Relaxed crystal structures

LuMnP (Pnma), relaxed in r2SCAN:
{"group": "Pnma", "cell": {"a": 6.716, "b": 3.811, "c": 7.755}, "sites": [["Lu", "4c", 0.0362, 0.25, 0.1742], ["Mn", "4c", 0.1305, 0.25, 0.554], ["P", "4c", 0.2598, 0.25, 0.8691]]}

CaCoP (Pnma), relaxed in r2SCAN:
{"group": "Pnma", "cell": {"a": 6.714, "b": 3.88, "c": 8.404}, "sites": [["Ca", "4c", 0.0082, 0.25, 0.1924], ["Co", "4c", 0.1179, 0.25, 0.5179], ["P", "4c", 0.2943, 0.25, 0.9273]]}

ScMnP (Cmcm), relaxed in r2SCAN:
{"group": "Cmcm", "cell": {"a": 3.748, "b": 28.044, "c": 3.745}, "sites": [["Sc", "4c", 0, 0.2025, 0.25], ["Sc", "4c", 0, 0.3858, 0.25], ["Mn", "4c", 0, 0.9673, 0.25], ["Mn", "4c", 0, 0.5339, 0.25], ["P", "4c", 0, 0.0941, 0.25], ["P", "4c", 0, 0.2957, 0.25]]}
